Relaxed structures: P63/mmc Ti3SiC2(0001) on P63/mmc V2AlC(0001)

12 cells of Ti3SiC2(0001) on 13 of V2AlC(0001), with [1-100] along [7-5-20]; the film is strained by −2.2% and −2.2% in the plane and +1.5% along its normal. The learned potential PET-MAD placed the film on the substrate, for up to three pairs of terminations. DFT then relaxed up to 6 Å on each side of the interface, with the rest of the substrate held and the rest of the film rigid, and the same atoms of each slab alone.

The interface (26 Al, 74 C, 24 Si, 72 Ti and 52 V atoms), relaxed in r2SCAN+rVV10:
248
Lattice="-2.8797 9.9757 0 -7.1993 -7.4818 0 0 0 43.2" pbc="T T F"
Al -7.198 -5.815 7.155
Al -5.758 -3.321 7.155
Al -7.198 -0.827 7.155
Al -4.318 -0.827 7.155
Al -1.438 -0.827 7.155
Al -8.638 1.667 7.155
Al -5.758 1.667 7.155
Al -2.878 1.667 7.155
Al -7.198 4.161 7.155
Al -4.318 4.161 7.155
Al -1.438 4.161 7.155
Al -5.758 6.655 7.155
Al -2.878 6.655 7.155
V -7.199 -4.155 9.36
V -4.319 -4.155 9.36
V -8.639 -1.661 9.36
V -5.759 -1.661 9.36
V -2.879 -1.661 9.36
V -7.199 0.833 9.36
V -4.319 0.833 9.36
V -1.439 0.833 9.36
V -8.639 3.327 9.36
V -5.759 3.327 9.36
V -2.879 3.327 9.36
V -4.319 5.821 9.36
V -2.879 8.315 9.36
C -7.199 -7.478 10.483
C -5.759 -4.984 10.483
C -7.199 -2.49 10.483
C -4.319 -2.49 10.483
C -8.639 0.003 10.483
C -5.759 0.003 10.483
C -2.88 0.004 10.483
C -7.199 2.497 10.483
C -4.319 2.497 10.483
C -1.44 2.497 10.483
C -5.759 4.991 10.483
C -2.88 4.991 10.483
C -4.319 7.485 10.483
V -7.199 -5.816 11.615
V -5.759 -3.323 11.615
V -7.199 -0.829 11.615
V -4.319 -0.829 11.615
V -1.44 -0.829 11.615
V -8.639 1.665 11.615
V -5.759 1.665 11.615
V -2.879 1.665 11.615
V -7.199 4.159 11.615
V -4.319 4.159 11.615
V -1.44 4.159 11.615
V -5.759 6.653 11.615
V -2.879 6.653 11.615
Al -7.199 -4.157 13.764
Al -4.32 -4.157 13.764
Al -8.639 -1.663 13.764
Al -5.76 -1.663 13.764
Al -2.88 -1.663 13.764
Al -7.199 0.831 13.764
Al -4.32 0.831 13.764
Al -1.44 0.831 13.764
Al -8.639 3.325 13.764
Al -5.76 3.325 13.764
Al -2.88 3.325 13.764
Al -4.32 5.819 13.764
Al -2.88 8.313 13.764
V -7.18 -5.813 15.943
V -5.772 -3.318 15.932
V -7.22 -0.848 15.906
V -4.314 -0.825 15.898
V -1.415 -0.826 15.93
V -8.631 1.661 15.91
V -5.76 1.665 15.873
V -2.851 1.655 15.906
V -1.441 4.145 15.932
V -7.207 4.184 15.907
V -4.322 4.16 15.892
V -2.882 6.64 15.928
V -5.772 6.667 15.922
C -4.335 -2.454 17.041
C -8.626 -0.015 17.031
C -5.758 0.004 16.965
C -2.863 0.017 17.025
C -7.188 2.497 16.983
C -4.316 2.49 16.966
C -5.779 4.997 17.018
C -2.904 4.959 17.042
C -5.743 -4.953 17.063
C -7.234 -2.493 17.056
C -10.033 2.492 17.055
C -1.42 2.468 17.055
C -4.316 7.485 17.063
V -5.805 -1.617 18.134
V -2.881 -1.621 18.146
V -7.166 0.831 18.118
V -4.329 0.846 18.108
V -5.754 3.322 18.096
V -2.894 3.263 18.141
V -4.354 5.795 18.144
V -7.204 -4.148 18.216
V -4.311 -4.073 18.217
V -8.706 -1.687 18.217
V -1.379 0.791 18.214
V -8.561 3.358 18.164
V -2.828 8.299 18.163
Si -7.002 -5.823 20.15
Si -5.864 -3.102 20.15
Si -1.306 -1.042 20.146
Si -4.344 3.315 20.145
Si -3.15 6.61 20.15
Si -5.678 6.865 20.145
Si -7.747 -0.495 20.178
Si -5.088 -0.386 20.153
Si -2.902 1.063 20.166
Si -7.982 2.033 20.163
Si -1.588 3.974 20.153
Si -6.703 4.41 20.153
Ti -5.791 1.666 22.2
Ti -7.222 -4.151 22.256
Ti -4.328 -3.382 22.285
Ti -6.429 -1.272 22.271
Ti -3.603 -0.417 22.309
Ti -0.807 0.435 22.281
Ti -8.692 0.814 22.314
Ti -2.918 2.579 22.267
Ti -8.013 3.689 22.264
Ti -5.073 4.599 22.303
Ti -2.143 5.449 22.288
Ti -4.35 7.479 22.346
C -5.548 -4.594 23.391
C -7.681 -2.483 23.393
C -4.794 -1.688 23.404
C -1.954 -0.824 23.44
C -6.968 0.425 23.361
C -4.121 1.262 23.357
C -1.243 2.097 23.391
C -9.187 2.483 23.407
C -6.27 3.31 23.358
C -3.379 4.199 23.405
C -5.547 6.226 23.446
C -2.663 7.07 23.447
Ti -6.752 -5.818 24.69
Ti -6.02 -2.915 24.692
Ti -3.149 -2.079 24.709
Ti -8.168 -0.83 24.698
Ti -5.303 0.007 24.688
Ti -2.433 0.85 24.696
Ti -7.464 2.077 24.687
Ti -4.591 2.913 24.685
Ti -1.702 3.75 24.691
Ti -6.754 4.974 24.695
Ti -3.862 5.819 24.709
Ti -3.148 8.736 24.709
C -7.225 -4.154 25.98
C -4.345 -3.323 25.98
C -6.505 -1.245 25.98
C -3.625 -0.414 25.98
C -0.746 0.418 25.98
C -8.665 0.833 25.98
C -5.785 1.665 25.98
C -2.905 2.496 25.98
C -7.945 3.743 25.98
C -5.065 4.574 25.98
C -2.185 5.406 25.98
C -4.345 7.484 25.98
Ti -5.545 -4.57 27.112
Ti -7.705 -2.492 27.112
Ti -4.825 -1.661 27.112
Ti -1.945 -0.829 27.112
Ti -6.985 0.418 27.112
Ti -4.105 1.249 27.112
Ti -1.226 2.08 27.112
Ti -9.145 2.496 27.112
Ti -6.265 3.327 27.112
Ti -3.385 4.159 27.112
Ti -5.545 6.237 27.112
Ti -2.665 7.068 27.112
Si -6.747 -5.818 29.162
Si -6.027 -2.909 29.162
Si -3.147 -2.077 29.162
Si -8.187 -0.83 29.162
Si -5.307 0.001 29.162
Si -2.427 0.832 29.162
Si -7.467 2.079 29.162
Si -4.587 2.911 29.162
Si -1.707 3.742 29.162
Si -6.747 4.989 29.162
Si -3.867 5.82 29.162
Si -3.147 8.73 29.162
Ti -5.546 -4.57 31.213
Ti -7.706 -2.492 31.213
Ti -4.826 -1.661 31.213
Ti -1.947 -0.829 31.213
Ti -6.986 0.418 31.213
Ti -4.106 1.249 31.213
Ti -1.227 2.08 31.213
Ti -9.146 2.496 31.213
Ti -6.266 3.327 31.213
Ti -3.386 4.159 31.213
Ti -5.546 6.237 31.213
Ti -2.667 7.068 31.213
C -7.225 -4.154 32.337
C -4.345 -3.323 32.337
C -6.505 -1.245 32.337
C -3.625 -0.414 32.337
C -0.745 0.418 32.337
C -8.665 0.833 32.337
C -5.785 1.665 32.337
C -2.905 2.496 32.337
C -7.945 3.743 32.337
C -5.065 4.574 32.337
C -2.185 5.406 32.337
C -4.345 7.484 32.337
Ti -6.746 -5.815 33.629
Ti -6.027 -2.906 33.629
Ti -3.147 -2.074 33.629
Ti -8.186 -0.827 33.629
Ti -5.306 0.004 33.629
Ti -2.427 0.835 33.629
Ti -7.466 2.082 33.629
Ti -4.587 2.914 33.629
Ti -1.707 3.745 33.629
Ti -6.746 4.992 33.629
Ti -3.867 5.823 33.629
Ti -3.147 8.733 33.629
C -5.545 -4.568 34.954
C -7.705 -2.49 34.954
C -4.825 -1.659 34.954
C -1.945 -0.827 34.954
C -6.985 0.419 34.954
C -4.105 1.251 34.954
C -1.225 2.082 34.954
C -9.145 2.498 34.954
C -6.265 3.329 34.954
C -3.385 4.16 34.954
C -5.545 6.239 34.954
C -2.665 7.07 34.954
Ti -7.226 -4.151 36.05
Ti -4.346 -3.319 36.05
Ti -6.506 -1.241 36.05
Ti -3.626 -0.41 36.05
Ti -0.746 0.422 36.05
Ti -8.665 0.837 36.05
Ti -5.786 1.668 36.05
Ti -2.906 2.5 36.05
Ti -7.946 3.747 36.05
Ti -5.066 4.578 36.05
Ti -2.186 5.409 36.05
Ti -4.346 7.488 36.05

The strained slab of P63/mmc Ti3SiC2(0001) alone (48 C, 24 Si and 72 Ti atoms), relaxed in r2SCAN+rVV10:
144
Lattice="-2.8797 9.9757 0 -7.1993 -7.4818 0 0 0 30.24" pbc="T T F"
Si -4.375 0.972 7.046
Si -2.08 0.97 7.132
Si -5.273 -1.237 7.161
Si -5.444 3.068 7.205
Si -6.748 5.304 7.234
Si -2.769 6.772 7.214
Si -3.95 8.776 7.245
Si -6.034 -3.584 7.307
Si -3.136 -2.373 7.32
Si -7.623 -0.311 7.355
Si -7.575 2.083 7.379
Si -1.11 3.076 7.378
Ti -3.635 -0.425 9.384
Ti -5.789 1.641 9.443
Ti -2.88 2.471 9.391
Ti -7.921 3.765 9.412
Ti -5.092 4.583 9.411
Ti -2.135 5.446 9.371
Ti -4.358 -3.305 9.487
Ti -6.498 -1.266 9.525
Ti -0.75 0.44 9.459
Ti -8.658 0.853 9.457
Ti -4.335 7.486 9.484
Ti -7.197 -4.142 9.591
C -4.095 1.248 10.533
C -9.142 2.519 10.541
C -6.255 3.337 10.537
C -3.371 4.167 10.46
C -5.518 -4.58 10.611
C -7.706 -2.478 10.587
C -4.81 -1.646 10.592
C -1.933 -0.817 10.553
C -6.981 0.425 10.592
C -1.239 2.075 10.595
C -5.535 6.23 10.568
C -2.647 7.065 10.572
Ti -4.57 2.915 11.84
Ti -3.849 5.816 11.848
Ti -6.73 -5.821 11.88
Ti -6.009 -2.902 11.905
Ti -3.132 -2.066 11.869
Ti -8.183 -0.819 11.874
Ti -5.292 0.013 11.868
Ti -2.425 0.837 11.857
Ti -7.454 2.09 11.859
Ti -1.717 3.753 11.863
Ti -6.726 4.99 11.868
Ti -3.133 8.736 11.868
C -7.214 -4.15 13.146
C -4.334 -3.319 13.146
C -6.494 -1.241 13.146
C -3.614 -0.41 13.146
C -0.734 0.422 13.146
C -8.654 0.837 13.146
C -5.774 1.669 13.146
C -2.894 2.5 13.146
C -7.934 3.747 13.146
C -5.054 4.578 13.146
C -2.174 5.41 13.146
C -4.334 7.488 13.146
Ti -5.534 -4.566 14.278
Ti -7.694 -2.488 14.278
Ti -4.814 -1.656 14.278
Ti -1.934 -0.825 14.278
Ti -6.974 0.422 14.278
Ti -4.094 1.253 14.278
Ti -1.214 2.084 14.278
Ti -9.133 2.5 14.278
Ti -6.254 3.331 14.278
Ti -3.374 4.163 14.278
Ti -5.534 6.241 14.278
Ti -2.654 7.072 14.278
Si -6.736 -5.814 16.328
Si -6.016 -2.904 16.328
Si -3.136 -2.073 16.328
Si -8.175 -0.826 16.328
Si -5.296 0.005 16.328
Si -2.416 0.837 16.328
Si -7.455 2.083 16.328
Si -4.576 2.915 16.328
Si -1.696 3.746 16.328
Si -6.736 4.993 16.328
Si -3.856 5.824 16.328
Si -3.136 8.734 16.328
Ti -5.535 -4.566 18.379
Ti -7.695 -2.488 18.379
Ti -4.815 -1.657 18.379
Ti -1.935 -0.825 18.379
Ti -6.975 0.422 18.379
Ti -4.095 1.253 18.379
Ti -1.216 2.084 18.379
Ti -9.135 2.5 18.379
Ti -6.255 3.331 18.379
Ti -3.375 4.163 18.379
Ti -5.535 6.241 18.379
Ti -2.655 7.072 18.379
C -7.214 -4.15 19.503
C -4.334 -3.319 19.503
C -6.494 -1.241 19.503
C -3.614 -0.41 19.503
C -0.734 0.422 19.503
C -8.654 0.837 19.503
C -5.774 1.669 19.503
C -2.894 2.5 19.503
C -7.934 3.747 19.503
C -5.054 4.578 19.503
C -2.174 5.41 19.503
C -4.334 7.488 19.503
Ti -6.735 -5.811 20.795
Ti -6.015 -2.901 20.795
Ti -3.135 -2.07 20.795
Ti -8.175 -0.823 20.795
Ti -5.295 0.008 20.795
Ti -2.416 0.839 20.795
Ti -7.455 2.086 20.795
Ti -4.575 2.918 20.795
Ti -1.696 3.749 20.795
Ti -6.735 4.996 20.795
Ti -3.856 5.827 20.795
Ti -3.135 8.737 20.795
C -5.534 -4.564 22.12
C -7.694 -2.486 22.12
C -4.814 -1.655 22.12
C -1.934 -0.823 22.12
C -6.974 0.424 22.12
C -4.094 1.255 22.12
C -1.214 2.086 22.12
C -9.133 2.502 22.12
C -6.254 3.333 22.12
C -3.374 4.164 22.12
C -5.534 6.243 22.12
C -2.654 7.074 22.12
Ti -7.214 -4.147 23.216
Ti -4.335 -3.315 23.216
Ti -6.494 -1.237 23.216
Ti -3.615 -0.406 23.216
Ti -0.735 0.426 23.216
Ti -8.654 0.841 23.216
Ti -5.774 1.673 23.216
Ti -2.895 2.504 23.216
Ti -7.934 3.751 23.216
Ti -5.054 4.582 23.216
Ti -2.175 5.413 23.216
Ti -4.335 7.492 23.216

The interface (26 Al, 74 C, 24 Si, 72 Ti and 52 V atoms), relaxed in r2SCAN+rVV10:
248
Lattice="-2.8797 9.9757 0 -7.1993 -7.4818 0 0 0 43.2" pbc="T T F"
Al -7.198 -5.815 6.913
Al -5.758 -3.321 6.913
Al -7.198 -0.827 6.913
Al -4.318 -0.827 6.913
Al -1.438 -0.827 6.913
Al -8.638 1.667 6.913
Al -5.758 1.667 6.913
Al -2.878 1.667 6.913
Al -7.198 4.161 6.913
Al -4.318 4.161 6.913
Al -1.438 4.161 6.913
Al -5.758 6.655 6.913
Al -2.878 6.655 6.913
V -7.199 -4.155 9.118
V -4.319 -4.155 9.118
V -8.639 -1.661 9.118
V -5.759 -1.661 9.118
V -2.879 -1.661 9.118
V -7.199 0.833 9.118
V -4.319 0.833 9.118
V -1.439 0.833 9.118
V -8.639 3.327 9.118
V -5.759 3.327 9.118
V -2.879 3.327 9.118
V -4.319 5.821 9.118
V -2.879 8.315 9.118
C -7.199 -7.478 10.241
C -5.759 -4.984 10.241
C -7.199 -2.49 10.241
C -4.319 -2.49 10.241
C -8.639 0.003 10.241
C -5.759 0.003 10.241
C -2.88 0.004 10.241
C -7.199 2.497 10.241
C -4.319 2.497 10.241
C -1.44 2.497 10.241
C -5.759 4.991 10.241
C -2.88 4.991 10.241
C -4.319 7.485 10.241
V -7.199 -5.816 11.373
V -5.759 -3.323 11.373
V -7.199 -0.829 11.373
V -4.319 -0.829 11.373
V -1.44 -0.829 11.373
V -8.639 1.665 11.373
V -5.759 1.665 11.373
V -2.879 1.665 11.373
V -7.199 4.159 11.373
V -4.319 4.159 11.373
V -1.44 4.159 11.373
V -5.759 6.653 11.373
V -2.879 6.653 11.373
Al -7.199 -4.157 13.522
Al -4.32 -4.157 13.522
Al -8.639 -1.663 13.522
Al -5.76 -1.663 13.522
Al -2.88 -1.663 13.522
Al -7.199 0.831 13.522
Al -4.32 0.831 13.522
Al -1.44 0.831 13.522
Al -8.639 3.325 13.522
Al -5.76 3.325 13.522
Al -2.88 3.325 13.522
Al -4.32 5.819 13.522
Al -2.88 8.313 13.522
V -7.197 -5.814 15.682
V -5.768 -3.335 15.67
V -7.205 -0.822 15.662
V -4.317 -0.848 15.666
V -1.435 -0.842 15.675
V -8.634 1.681 15.663
V -5.739 1.663 15.667
V -2.869 1.66 15.667
V -7.185 4.163 15.684
V -4.311 4.158 15.689
V -1.452 4.164 15.68
V -5.764 6.643 15.691
V -2.88 6.665 15.685
C -5.781 -4.983 16.814
C -7.25 -2.485 16.794
C -4.354 -2.523 16.819
C -8.631 0.05 16.805
C -5.752 -0.016 16.788
C -2.86 -0.047 16.789
C -10.06 2.511 16.797
C -7.16 2.52 16.793
C -4.284 2.46 16.816
C -1.447 2.477 16.804
C -5.754 4.983 16.839
C -2.891 4.994 16.828
C -4.314 7.482 16.827
V -7.247 -4.139 17.925
V -5.831 -1.697 17.878
V -2.913 -1.744 17.942
V -8.701 -1.581 17.921
V -4.269 0.747 17.888
V -1.449 0.794 17.918
V -7.147 0.888 17.873
V -8.588 3.324 17.922
V -5.669 3.31 17.947
V -2.857 3.326 17.945
V -2.89 8.364 17.933
V -4.347 -4.205 17.955
V -4.329 5.83 17.97
Ti -3.929 4.289 20.331
Ti -6.015 6.38 20.332
Ti -3.182 7.136 20.34
Ti -6.018 -4.429 20.357
Ti -8.207 -2.434 20.364
Ti -5.27 -1.525 20.381
Ti -2.41 -0.681 20.359
Ti -7.535 0.505 20.384
Ti -4.659 1.445 20.363
Ti -1.758 2.207 20.352
Ti -9.668 2.61 20.351
Ti -6.827 3.491 20.352
C -7.723 -4.046 21.484
C -4.834 -3.189 21.482
C -7.004 -1.141 21.465
C -4.123 -0.256 21.463
C -1.257 0.555 21.489
C -9.19 0.94 21.473
C -6.33 1.796 21.472
C -3.429 2.632 21.481
C -8.472 3.868 21.487
C -5.59 4.705 21.485
C -2.692 5.508 21.482
C -4.845 7.618 21.486
Ti -7.257 -5.69 22.777
Ti -6.53 -2.781 22.782
Ti -3.645 -1.944 22.775
Ti -8.697 -0.718 22.775
Ti -5.82 0.132 22.774
Ti -2.941 0.964 22.78
Ti -7.984 2.206 22.778
Ti -5.11 3.046 22.774
Ti -2.225 3.861 22.777
Ti -7.254 5.125 22.779
Ti -4.376 5.944 22.771
Ti -3.652 8.851 22.779
C -6.056 -4.442 24.066
C -8.214 -2.369 24.063
C -5.335 -1.53 24.061
C -2.457 -0.699 24.064
C -7.499 0.54 24.062
C -4.623 1.377 24.061
C -1.74 2.207 24.068
C -9.658 2.62 24.067
C -6.782 3.452 24.063
C -3.9 4.283 24.061
C -6.056 6.366 24.061
C -3.176 7.191 24.061
Ti -7.739 -4.028 25.19
Ti -4.859 -3.197 25.19
Ti -7.019 -1.118 25.19
Ti -4.14 -0.287 25.19
Ti -1.26 0.544 25.19
Ti -9.179 0.96 25.19
Ti -6.299 1.791 25.19
Ti -3.42 2.622 25.19
Ti -8.459 3.869 25.19
Ti -5.58 4.701 25.19
Ti -2.7 5.532 25.19
Ti -4.859 7.61 25.19
Si -7.259 -5.692 27.24
Si -6.539 -2.783 27.24
Si -3.659 -1.952 27.24
Si -8.699 -0.705 27.24
Si -5.819 0.127 27.24
Si -2.94 0.958 27.24
Si -7.979 2.205 27.24
Si -5.099 3.036 27.24
Si -2.22 3.868 27.24
Si -7.259 5.114 27.24
Si -4.379 5.946 27.24
Si -3.659 8.855 27.24
Ti -7.739 -4.029 29.291
Ti -4.859 -3.198 29.291
Ti -7.019 -1.12 29.291
Ti -4.139 -0.288 29.291
Ti -1.26 0.543 29.291
Ti -9.179 0.959 29.291
Ti -6.299 1.79 29.291
Ti -3.419 2.621 29.291
Ti -8.459 3.868 29.291
Ti -5.579 4.7 29.291
Ti -2.699 5.531 29.291
Ti -4.859 7.609 29.291
C -6.059 -4.444 30.423
C -8.218 -2.366 30.423
C -5.339 -1.535 30.423
C -2.459 -0.703 30.423
C -7.498 0.544 30.423
C -4.619 1.375 30.423
C -1.739 2.206 30.423
C -9.658 2.622 30.423
C -6.779 3.453 30.423
C -3.899 4.285 30.423
C -6.059 6.363 30.423
C -3.179 7.194 30.423
Ti -7.26 -5.69 31.723
Ti -6.54 -2.78 31.723
Ti -3.66 -1.949 31.723
Ti -8.7 -0.702 31.723
Ti -5.82 0.129 31.723
Ti -2.94 0.96 31.723
Ti -7.98 2.207 31.723
Ti -5.1 3.039 31.723
Ti -2.22 3.87 31.723
Ti -7.26 5.117 31.723
Ti -4.38 5.948 31.723
Ti -3.66 8.858 31.723
C -7.738 -4.028 33.014
C -4.858 -3.196 33.014
C -7.018 -1.118 33.014
C -4.138 -0.287 33.014
C -1.258 0.545 33.014
C -9.178 0.96 33.014
C -6.298 1.792 33.014
C -3.418 2.623 33.014
C -8.458 3.87 33.014
C -5.578 4.701 33.014
C -2.698 5.533 33.014
C -4.858 7.611 33.014
Ti -6.059 -4.443 34.157
Ti -8.219 -2.365 34.157
Ti -5.339 -1.534 34.157
Ti -2.459 -0.702 34.157
Ti -7.499 0.545 34.157
Ti -4.619 1.376 34.157
Ti -1.739 2.207 34.157
Ti -9.659 2.623 34.157
Ti -6.779 3.454 34.157
Ti -3.899 4.285 34.157
Ti -6.059 6.364 34.157
Ti -3.179 7.195 34.157
Si -7.267 -5.691 36.279
Si -6.547 -2.782 36.279
Si -3.667 -1.951 36.279
Si -8.707 -0.704 36.279
Si -5.827 0.128 36.279
Si -2.948 0.959 36.279
Si -7.987 2.206 36.279
Si -5.107 3.037 36.279
Si -2.228 3.869 36.279
Si -7.267 5.115 36.279
Si -4.387 5.947 36.279
Si -3.667 8.856 36.279

The strained slab of P63/mmc Ti3SiC2(0001) alone (48 C, 24 Si and 72 Ti atoms), relaxed in r2SCAN+rVV10:
144
Lattice="-2.8797 9.9757 0 -7.1993 -7.4818 0 0 0 30.24" pbc="T T F"
Ti -6.051 -4.451 7.194
Ti -8.211 -2.373 7.194
Ti -5.332 -1.541 7.194
Ti -2.452 -0.71 7.194
Ti -7.491 0.537 7.194
Ti -4.612 1.368 7.194
Ti -1.732 2.199 7.194
Ti -9.651 2.615 7.194
Ti -6.771 3.447 7.194
Ti -3.892 4.278 7.194
Ti -6.051 6.356 7.194
Ti -3.172 7.187 7.194
C -7.731 -4.035 8.262
C -4.851 -3.204 8.262
C -7.011 -1.126 8.262
C -4.131 -0.295 8.262
C -1.252 0.537 8.262
C -9.171 0.952 8.262
C -6.291 1.784 8.262
C -3.412 2.615 8.262
C -8.451 3.862 8.262
C -5.571 4.693 8.262
C -2.692 5.525 8.262
C -4.851 7.603 8.262
Ti -7.251 -5.698 9.594
Ti -6.531 -2.788 9.594
Ti -3.651 -1.957 9.594
Ti -8.691 -0.71 9.594
Ti -5.811 0.121 9.594
Ti -2.931 0.952 9.594
Ti -7.97 2.199 9.594
Ti -5.091 3.031 9.594
Ti -2.211 3.862 9.594
Ti -7.251 5.109 9.594
Ti -4.371 5.94 9.594
Ti -3.651 8.85 9.594
C -6.051 -4.451 10.871
C -8.211 -2.373 10.871
C -5.331 -1.542 10.871
C -2.451 -0.71 10.871
C -7.491 0.537 10.871
C -4.611 1.368 10.871
C -1.731 2.199 10.871
C -9.651 2.615 10.871
C -6.771 3.446 10.871
C -3.891 4.278 10.871
C -6.051 6.356 10.871
C -3.171 7.187 10.871
Ti -7.73 -4.036 11.994
Ti -4.851 -3.204 11.994
Ti -7.01 -1.126 11.994
Ti -4.131 -0.295 11.994
Ti -1.251 0.537 11.994
Ti -9.17 0.952 11.994
Ti -6.29 1.784 11.994
Ti -3.411 2.615 11.994
Ti -8.45 3.862 11.994
Ti -5.571 4.693 11.994
Ti -2.691 5.525 11.994
Ti -4.851 7.603 11.994
Si -7.25 -5.7 14.044
Si -6.53 -2.79 14.044
Si -3.651 -1.959 14.044
Si -8.69 -0.712 14.044
Si -5.81 0.119 14.044
Si -2.931 0.95 14.044
Si -7.97 2.197 14.044
Si -5.09 3.029 14.044
Si -2.211 3.86 14.044
Si -7.25 5.107 14.044
Si -4.37 5.938 14.044
Si -3.651 8.848 14.044
Ti -7.73 -4.037 16.095
Ti -4.85 -3.205 16.095
Ti -7.01 -1.127 16.095
Ti -4.13 -0.296 16.095
Ti -1.251 0.535 16.095
Ti -9.17 0.951 16.095
Ti -6.29 1.782 16.095
Ti -3.41 2.614 16.095
Ti -8.45 3.861 16.095
Ti -5.57 4.692 16.095
Ti -2.69 5.523 16.095
Ti -4.85 7.602 16.095
C -6.05 -4.452 17.227
C -8.21 -2.373 17.227
C -5.33 -1.542 17.227
C -2.45 -0.711 17.227
C -7.49 0.536 17.227
C -4.61 1.367 17.227
C -1.73 2.199 17.227
C -9.649 2.614 17.227
C -6.77 3.446 17.227
C -3.89 4.277 17.227
C -6.05 6.355 17.227
C -3.17 7.187 17.227
Ti -7.251 -5.697 18.527
Ti -6.531 -2.788 18.527
Ti -3.651 -1.957 18.527
Ti -8.691 -0.71 18.527
Ti -5.811 0.122 18.527
Ti -2.931 0.953 18.527
Ti -7.971 2.2 18.527
Ti -5.091 3.031 18.527
Ti -2.211 3.862 18.527
Ti -7.251 5.109 18.527
Ti -4.371 5.941 18.527
Ti -3.651 8.85 18.527
C -7.729 -4.035 19.818
C -4.849 -3.204 19.818
C -7.009 -1.125 19.818
C -4.129 -0.294 19.818
C -1.25 0.537 19.818
C -9.169 0.953 19.818
C -6.289 1.784 19.818
C -3.409 2.615 19.818
C -8.449 3.862 19.818
C -5.569 4.694 19.818
C -2.689 5.525 19.818
C -4.849 7.603 19.818
Ti -6.05 -4.451 20.962
Ti -8.21 -2.372 20.962
Ti -5.33 -1.541 20.962
Ti -2.45 -0.71 20.962
Ti -7.49 0.537 20.962
Ti -4.61 1.368 20.962
Ti -1.73 2.2 20.962
Ti -9.65 2.615 20.962
Ti -6.77 3.447 20.962
Ti -3.89 4.278 20.962
Ti -6.05 6.356 20.962
Ti -3.17 7.188 20.962
Si -7.258 -5.699 23.083
Si -6.538 -2.789 23.083
Si -3.659 -1.958 23.083
Si -8.698 -0.711 23.083
Si -5.818 0.12 23.083
Si -2.939 0.951 23.083
Si -7.978 2.198 23.083
Si -5.098 3.03 23.083
Si -2.219 3.861 23.083
Si -7.258 5.108 23.083
Si -4.378 5.939 23.083
Si -3.659 8.849 23.083
